Relaxed structures from a DFT study of a free-standing (101) film of 6 cation layers cut from rutile (P42/mnm) TiO2; 2×1 cell, with 2 × (O replaced by NH) on each face per 50 Å² cell

They can include metastable forms, forms that only their symmetry keeps from distorting, and reference structures, such as a clean host or a free molecule. Many lattices were held, and may come from another functional. Learned potentials proposed many of the starting structures, and made any amorphous part.

A film (4 H, 4 N, 44 O and 24 Ti atoms), relaxed in r2SCAN+rVV10:
76
Lattice="9.1678 0 0 0 5.4515 0 0 0 31.2" pbc="T T F"
H 0.185 0.806 7.002
H 2.135 3.532 7.01
N 0.611 1.093 7.877
N 1.701 3.819 7.882
O 3.562 0.678 8.653
O 7.914 3.403 8.655
Ti 0.523 2.714 8.883
Ti 1.787 5.442 8.885
Ti 4.509 0.753 10.123
Ti 6.969 3.485 10.125
O 1.403 1.578 10.194
O 6.143 1.722 10.198
O 0.897 4.306 10.195
O 5.329 4.443 10.195
O 3.751 2.341 11.135
O 7.718 5.078 11.142
O 8.26 2.581 11.222
O 3.209 5.298 11.212
Ti 7.042 1.142 11.904
Ti 2.148 1.348 11.855
Ti 4.432 3.847 11.902
Ti 0.161 4.094 11.858
O 0.836 0.256 12.648
O 5.452 0.306 12.555
O 1.459 2.974 12.643
O 6.019 3.034 12.563
O 3.161 1.407 13.644
O 7.751 1.409 13.631
O 3.711 4.133 13.621
O 8.306 4.143 13.649
Ti 4.615 0.261 14.264
Ti 6.881 3.078 14.286
Ti 2.289 2.871 14.445
Ti 9.109 0.233 14.459
O 0.864 1.823 15.127
O 5.472 1.845 15.062
O 1.407 4.554 15.097
O 6.003 4.57 15.088
O 3.717 0.316 16.072
O 8.276 0.295 16.137
O 3.174 3.037 16.102
O 7.745 3.021 16.111
Ti 4.64 1.906 16.74
Ti 2.292 4.719 16.754
Ti 9.135 1.878 16.934
Ti 6.868 4.512 16.912
O 5.443 3.449 17.55
O 1.42 0.732 17.555
O 5.997 0.731 17.568
O 0.87 3.458 17.577
O 8.296 1.835 18.643
O 3.745 1.884 18.55
O 3.121 4.617 18.557
O 7.73 4.557 18.635
Ti 2.433 0.792 19.344
Ti 6.707 0.998 19.294
Ti 4.419 3.497 19.341
Ti 0.149 3.744 19.296
O 1.372 2.293 19.986
O 5.489 5.01 19.976
O 6.03 2.513 20.057
O 0.831 5.25 20.064
O 7.606 0.417 21
O 3.178 0.562 21.006
O 8.419 3.148 21.003
O 3.684 3.286 21.004
Ti 0.073 1.387 21.075
Ti 6.78 4.106 21.073
Ti 2.795 2.15 22.315
Ti 4.059 4.878 22.316
O 1.019 1.463 22.545
O 5.835 4.189 22.543
N 3.971 1.047 23.323
N 2.88 3.773 23.318
H 4.397 1.334 24.198
H 2.446 4.061 24.189

A film (4 H, 4 N, 44 O and 24 Ti atoms), relaxed in r2SCAN+rVV10:
76
Lattice="9.1678 0 0 0 5.4515 0 0 0 31.3" pbc="T T F"
H 4.718 0.812 7.016
H 6.669 3.539 7.003
N 5.155 1.099 7.886
N 6.244 3.826 7.879
O 8.111 0.684 8.659
O 3.296 3.411 8.658
Ti 5.071 2.722 8.889
Ti 6.335 5.446 8.885
Ti 9.058 0.766 10.129
Ti 2.35 3.486 10.128
O 5.963 1.586 10.198
O 1.53 1.724 10.198
O 5.457 4.311 10.197
O 0.715 4.455 10.201
O 8.309 2.359 11.146
O 3.109 5.074 11.138
O 3.652 2.579 11.215
O 7.768 5.314 11.228
Ti 2.428 1.129 11.906
Ti 6.696 1.376 11.862
Ti 8.983 3.874 11.907
Ti 4.711 4.081 11.859
O 0.842 0.315 12.566
O 5.402 0.255 12.647
O 1.409 3.039 12.556
O 6.024 2.989 12.652
O 3.149 1.415 13.623
O 3.699 4.142 13.647
O 8.276 4.141 13.636
O 7.722 1.423 13.65
Ti 9.146 0.36 14.287
Ti 2.247 2.996 14.265
Ti 4.573 0.155 14.45
Ti 6.921 2.967 14.464
O 5.458 1.833 15.104
O 0.855 1.851 15.088
O 1.389 4.577 15.065
O 5.992 4.554 15.135
O 3.685 0.323 16.105
O 8.276 0.305 16.114
O 3.148 3.049 16.07
O 7.75 3.03 16.14
Ti 2.227 4.638 16.739
Ti 4.572 2.006 16.762
Ti 9.156 1.788 16.909
Ti 6.886 4.609 16.945
O 1.413 0.724 17.546
O 5.979 0.73 17.599
O 0.865 3.462 17.563
O 5.444 3.462 17.572
O 3.129 4.617 18.548
O 8.286 1.842 18.635
O 3.731 1.913 18.556
O 7.733 4.567 18.645
Ti 2.446 0.779 19.328
Ti 6.716 1.017 19.313
Ti 0.159 3.726 19.283
Ti 4.423 3.521 19.375
O 1.358 2.283 19.95
O 5.494 5.005 20.043
O 6.01 2.509 20.083
O 0.843 5.237 20.058
O 7.629 0.434 21.004
O 3.205 0.59 20.975
O 8.431 3.141 21.003
O 3.636 3.303 21.029
Ti 0.094 1.373 21.06
Ti 6.812 4.096 21.093
Ti 4.026 4.843 22.335
Ti 2.829 2.08 22.357
O 1.054 1.451 22.538
N 5.868 4.146 22.659
O 3.864 0.976 23.317
N 2.906 3.749 23.349
H 6.031 3.611 23.511
H 2.603 3.956 24.297

A film (4 H, 4 N, 44 O and 24 Ti atoms), relaxed in r2SCAN+rVV10:
76
Lattice="9.1678 0 0 0 5.4515 0 0 0 31.4" pbc="T T F"
H 1.847 3.734 7.025
H 3.717 1.367 7.918
O 0.716 1.177 8.048
N 1.647 3.867 8.012
N 3.566 0.765 8.727
O 7.915 3.383 8.833
Ti 1.737 0.075 9.031
Ti 0.538 2.757 9.018
Ti 4.529 0.776 10.292
Ti 6.977 3.498 10.312
O 0.917 4.275 10.347
O 1.334 1.573 10.397
O 6.146 1.729 10.38
O 5.342 4.441 10.368
O 3.734 2.358 11.302
O 7.738 5.095 11.305
O 3.21 5.314 11.33
O 8.243 2.597 11.431
Ti 2.147 1.352 12.016
Ti 0.175 4.095 12.025
Ti 7.046 1.145 12.092
Ti 4.433 3.857 12.064
O 5.454 0.303 12.73
O 6.005 3.032 12.742
O 0.852 0.245 12.827
O 1.455 2.972 12.819
O 3.166 1.413 13.814
O 7.753 1.408 13.81
O 3.699 4.145 13.78
O 8.303 4.146 13.817
Ti 4.609 0.262 14.435
Ti 6.879 3.084 14.463
Ti 9.113 0.227 14.633
Ti 2.29 2.868 14.618
O 5.474 1.843 15.237
O 0.868 1.821 15.301
O 1.406 4.551 15.274
O 6 4.569 15.262
O 3.716 0.317 16.245
O 8.278 0.293 16.311
O 3.179 3.039 16.272
O 7.746 3.022 16.284
Ti 4.644 1.906 16.913
Ti 2.295 4.719 16.929
Ti 9.137 1.876 17.108
Ti 6.87 4.512 17.088
O 1.421 0.731 17.731
O 5.998 0.729 17.743
O 5.445 3.447 17.726
O 0.871 3.457 17.752
O 3.745 1.883 18.725
O 3.123 4.616 18.731
O 8.296 1.834 18.816
O 7.731 4.556 18.81
Ti 2.435 0.79 19.52
Ti 6.708 0.997 19.468
Ti 4.42 3.495 19.517
Ti 0.151 3.742 19.47
O 1.372 2.291 20.16
O 6.03 2.512 20.232
O 5.49 5.008 20.151
O 0.832 5.248 20.239
O 7.607 0.416 21.176
O 3.18 0.56 21.183
O 8.42 3.146 21.178
O 3.684 3.284 21.181
Ti 6.781 4.105 21.247
Ti 0.074 1.386 21.251
Ti 2.797 2.148 22.493
Ti 4.059 4.876 22.494
O 1.021 1.461 22.721
O 5.835 4.187 22.718
N 3.973 1.045 23.5
N 2.881 3.771 23.496
H 4.4 1.331 24.375
H 2.448 4.058 24.367
